Relaxed surfaces of Ga4As4Be3ZnTe4 (P2221)

Miller indices refer to the conventional cell with roughly a = 11.4 Å, b = 11.4 Å, c = 5.7 Å. A slab's termination, or an adsorbate's site, needn't be the most stable one. Unless it was free, the lattice is the bulk crystal's, which may come from another functional.

A (110) slab (16 As, 12 Be, 16 Ga, 16 Te and 4 Zn atoms), relaxed in r2SCAN:
64
Lattice="5.7113 0 0 0 16.1923 0 0 0 28.6357" pbc="T T F"
As 1.596 11.012 6.998
Te 1.483 3.057 7.103
As 1.474 7.112 7.073
Te 1.568 15.307 7.087
Zn 0.456 13.011 7.592
Ga 0.309 9.129 7.741
Be 0.369 1.043 7.751
Ga 0.201 5.234 7.814
Be 2.844 3.117 9.195
Ga 2.744 7.096 9.212
Ga 2.662 11.023 9.192
Be 2.805 15.233 9.192
Te 4.229 1.052 9.255
As 4.064 5.02 9.311
As 4.192 9.096 9.348
Te 4.222 13.214 9.318
Te 1.35 3.007 11.174
As 1.276 11.215 11.239
Te 1.39 15.187 11.242
Be 5.66 0.991 11.253
Ga 5.522 5.207 11.309
As 1.367 7.14 11.274
Be 0.036 13.119 11.267
Ga 5.649 9.147 11.35
Ga 2.795 10.996 13.127
Te 4.236 0.948 13.237
Ga 2.906 7.123 13.205
Te 4.235 13.242 13.236
As 4.215 5.102 13.327
Be 2.715 15.21 13.323
Zn 2.791 3.168 13.381
As 4.319 9.123 13.41
As 1.463 15.226 15.226
As 1.36 3.055 15.309
Zn 5.646 4.989 15.255
Be 5.57 9.139 15.312
Ga 0.05 1.033 15.431
Te 1.381 7.208 15.399
Te 1.379 11.107 15.4
Ga 5.651 13.352 15.509
Ga 2.666 2.95 17.327
Ga 2.793 15.202 17.285
As 4.223 1.016 17.362
Be 2.804 7.166 17.383
Te 4.245 9.162 17.394
Be 2.892 11.23 17.369
As 4.132 13.134 17.397
Te 4.206 5.15 17.462
As 1.208 3.137 19.324
Te 1.366 11.135 19.318
As 1.337 15.253 19.288
Ga 5.6 1.061 19.424
Be 5.699 5.039 19.441
Te 1.373 7.105 19.381
Be 5.66 9.116 19.444
Ga 5.517 13.326 19.444
Ga 3.056 2.922 20.821
Be 3.225 7.114 20.885
Ga 3.165 15.22 20.895
Zn 3.311 11.338 21.044
Te 4.339 5.099 21.532
Te 4.423 9.041 21.549
As 4.329 1.045 21.563
As 4.451 13.337 21.638

A (110) slab (16 As, 12 Be, 16 Ga, 16 Te and 4 Zn atoms), relaxed in r2SCAN:
64
Lattice="5.7113 0 0 0 16.1923 0 0 0 28.6029" pbc="T T F"
Te 1.303 2.992 6.877
As 1.539 7.172 7.009
As 1.459 11.225 7.025
Te 1.489 15.157 7.132
Be 0.301 0.964 7.665
Ga 0.223 5.256 7.703
Ga 0.373 9.185 7.713
Be 0.448 13.074 7.702
Ga 2.812 11.013 9.008
Ga 2.904 7.162 9.073
Te 4.204 0.946 9.2
Zn 2.701 3.126 9.175
As 4.135 5.085 9.232
Te 4.254 13.243 9.189
Be 2.701 15.19 9.267
As 4.322 9.134 9.376
As 1.365 3.051 11.21
Zn 5.621 4.974 11.161
As 1.47 15.225 11.196
Te 1.384 7.194 11.314
Be 5.588 9.139 11.267
Te 1.405 11.109 11.342
Ga 0.048 1.034 11.398
Ga 5.666 13.342 11.476
Ga 2.677 2.953 13.247
As 4.217 1.017 13.323
Be 2.796 7.163 13.314
Te 4.222 9.157 13.306
Be 2.891 11.232 13.317
As 4.125 13.137 13.346
Ga 2.789 15.198 13.268
Te 4.203 5.149 13.37
Te 1.347 11.123 15.233
Ga 5.645 1.074 15.335
As 1.27 3.135 15.256
Be 0.035 5.04 15.286
Te 1.367 7.116 15.297
Be 5.651 9.11 15.289
As 1.362 15.256 15.28
Ga 5.533 13.32 15.356
Ga 2.81 2.931 17.127
Ga 2.903 15.239 17.204
Te 4.26 5.164 17.261
Be 2.732 7.134 17.336
Te 4.24 9.079 17.289
As 4.326 1.048 17.407
Zn 2.766 11.299 17.442
As 4.221 13.222 17.393
As 1.467 7.139 19.227
Be 5.557 1.083 19.335
Te 1.398 3.03 19.414
As 1.28 11.188 19.371
Zn 5.556 13.147 19.427
Te 1.349 15.327 19.403
Ga 0.048 9.111 19.53
Ga 5.668 5.259 19.594
Be 3.304 3.199 20.901
Ga 3.229 7.087 20.89
Ga 3.079 11.017 20.9
Be 3.157 15.309 20.937
Te 4.345 1.115 21.471
As 4.314 5.047 21.578
As 4.395 9.1 21.594
Te 4.159 13.281 21.725

A (021) slab (24 As, 18 Be, 24 Ga, 24 Te and 6 Zn atoms), relaxed in r2SCAN with the first 32 atoms held:
96
Lattice="11.4639 0 0 0 16.1631 0 0 0 24.6162" pbc="T T F"
Be 7.214 0.095 11.243
As 2.897 2.063 11.171
Ga 1.355 0.156 11.266
As 8.567 1.922 11.312
Ga 1.457 4.055 11.283
Ga 7.404 4.055 11.283
As 8.567 6.187 11.254
Ga 1.355 7.953 11.3
Be 7.214 8.014 11.322
Te 2.969 10.091 11.279
Te 8.495 10.112 11.258
Zn 1.286 12.136 11.283
Be 7.106 12.136 11.283
Te 2.969 14.181 11.287
Te 8.495 14.16 11.308
As 2.897 6.046 11.395
Be 4.25 6.117 13.222
Ga 10.109 6.094 13.161
Te 5.732 16.114 13.238
As 0 0.046 13.333
Ga 4.06 2.036 13.303
Ga 10.007 2.036 13.303
As 0 4.027 13.273
As 0 8.087 13.293
Te 5.732 8.09 13.295
Be 4.358 10.118 13.303
Zn 10.178 10.118 13.303
As 0 12.149 13.314
Te 5.732 12.146 13.311
Te 5.732 4.122 13.368
Be 4.25 14.119 13.385
Ga 10.109 14.142 13.445
Te 8.475 14.141 6.934
As 8.751 5.96 7.038
As 8.696 10.235 6.99
Te 3.081 2.13 7.105
Te 8.631 2.055 7.088
As 2.976 6.133 7.064
Te 3.092 14.084 7.108
As 3.14 10.053 7.173
Ga 7.781 8.096 7.533
Be 7.498 0.002 7.68
Be 7.614 4.18 7.658
Be 7.554 12.031 7.673
Zn 1.73 0.02 7.76
Ga 1.704 4.236 7.771
Ga 1.832 8.154 7.774
Ga 1.798 11.899 7.818
Ga 10.049 10.143 9.019
Zn 10.058 14.153 9.071
Te 5.741 3.988 9.182
Ga 9.935 6.096 9.181
Be 4.245 10.128 9.159
Be 4.352 14.149 9.216
Te 5.72 0.035 9.274
Be 4.233 2.011 9.31
Ga 10.071 1.996 9.348
As 11.378 4.086 9.349
Ga 4.075 6.096 9.262
As 11.408 8.084 9.268
Te 5.748 8.154 9.313
Te 5.728 12.12 9.26
As 11.398 12.145 9.255
As 11.408 16.156 9.287
As 2.815 14.204 15.112
As 8.556 2.164 15.324
Te 2.911 6.069 15.276
Te 2.93 10.113 15.276
Be 7.198 12.205 15.345
Ga 1.33 12.256 15.34
Ga 1.394 0.047 15.384
Ga 7.385 0.045 15.38
As 2.847 2.021 15.385
Ga 1.302 3.936 15.398
Be 7.21 3.991 15.417
Te 8.529 6.061 15.36
Be 7.099 8.062 15.381
Te 8.481 10.114 15.394
As 8.524 14.057 15.368
Zn 1.119 8.077 15.466
Be 4.541 2.105 16.763
Be 4.693 6.035 16.827
Be 4.693 10.075 16.833
Ga 4.484 14.138 16.772
Ga 10.451 2.055 16.866
Ga 10.423 14.153 16.871
Ga 10.584 10.081 17.045
Zn 10.585 6.101 17.067
Te 5.786 4.012 17.436
As 0.128 0.003 17.505
Te 5.727 0.127 17.548
Te 5.776 8.059 17.463
Te 5.856 12.085 17.496
As 0.219 12.201 17.535
As 0.21 3.991 17.556
As 0.22 8.123 17.73

A (201) slab (24 As, 18 Be, 24 Ga, 24 Te and 6 Zn atoms), relaxed in r2SCAN with the first 32 atoms held:
96
Lattice="11.4355 0 0 0 16.1832 0 0 0 24.6777" pbc="T T F"
Ga 0 3.17 11.176
Zn 5.718 7.151 11.241
Te 1.522 0.979 11.344
Te 7.158 0.979 11.344
As 1.387 9.07 11.344
As 7.162 9.07 11.344
Ga 0 11.11 11.328
As 1.488 13.067 11.252
Te 7.168 13.2 11.282
Be 5.718 15.18 11.303
Be 5.718 2.96 11.386
Te 7.168 4.941 11.407
As 1.488 5.073 11.437
Ga 0 7.03 11.361
Zn 5.718 10.989 11.448
Ga 0 14.97 11.513
Ga 8.665 9.039 13.232
Be 8.606 0.876 13.341
Be 2.829 4.991 13.272
As 9.947 6.947 13.318
Ga 2.77 12.974 13.343
Te 4.268 15.194 13.284
Te 4.277 2.994 13.367
Te 9.914 2.994 13.367
Be 8.606 5.112 13.393
Ga 2.77 9.198 13.392
As 4.273 11.086 13.367
As 10.048 11.086 13.367
As 9.947 15.224 13.416
Be 2.829 0.997 13.462
Te 4.268 6.977 13.451
Ga 8.665 13.133 13.502
As 7.424 5.1 6.95
As 1.559 5.036 7.144
As 1.496 9.026 7.083
Te 7.233 9.174 7.102
Te 7.355 0.847 7.178
As 1.754 1.112 7.198
Te 1.591 13.086 7.166
Te 7.226 13.109 7.199
Zn 6.271 3.166 7.627
Zn 6.03 6.873 7.706
Ga 0.4 3.028 7.808
Ga 0.323 7.014 7.778
Be 6.094 11.12 7.774
Be 6.139 15.115 7.821
Ga 0.516 15.382 7.75
Ga 0.21 10.886 7.854
Ga 8.586 5.006 9.048
Be 2.855 0.989 9.194
Te 4.221 11.148 9.233
Be 8.576 13.026 9.245
Be 8.58 1.082 9.282
As 9.919 2.924 9.277
Ga 2.75 5.16 9.314
As 4.256 7.053 9.298
Ga 2.726 8.925 9.253
Te 4.265 15.142 9.307
Te 9.894 15.147 9.335
Te 4.304 2.961 9.375
As 9.967 7.04 9.376
Ga 8.585 9.093 9.385
As 9.877 11.189 9.406
Be 2.8 13.142 9.38
As 1.45 0.918 15.236
Te 7.139 1.027 15.328
Ga 11.363 7.201 15.292
As 1.323 13.096 15.319
Be 5.735 3.036 15.382
Te 1.522 5.014 15.356
Te 7.154 5.022 15.408
As 1.429 9.104 15.435
Zn 5.633 11.172 15.386
As 7.117 13.093 15.413
Ga 11.391 15.138 15.422
Be 5.696 7.01 15.492
Te 7.137 8.988 15.463
Ga 11.352 11.043 15.497
Ga -0.001 2.847 15.619
Zn 5.668 15.007 15.622
Ga 3.178 0.772 16.891
Be 9.015 4.899 16.932
Be 3.311 5.039 16.926
Be 3.07 9.035 16.885
Ga 8.978 13.018 16.933
Ga 3.09 13.224 16.946
Be 9.002 9.164 16.961
Ga 9.154 0.974 17.051
Te 4.442 3.016 17.506
Te 4.319 7.075 17.542
As 10.134 3.095 17.635
Te 10.034 7.019 17.576
As 10.099 10.981 17.582
As 10.223 15.063 17.597
Te 4.19 10.996 17.697
As 4.358 15.086 17.744
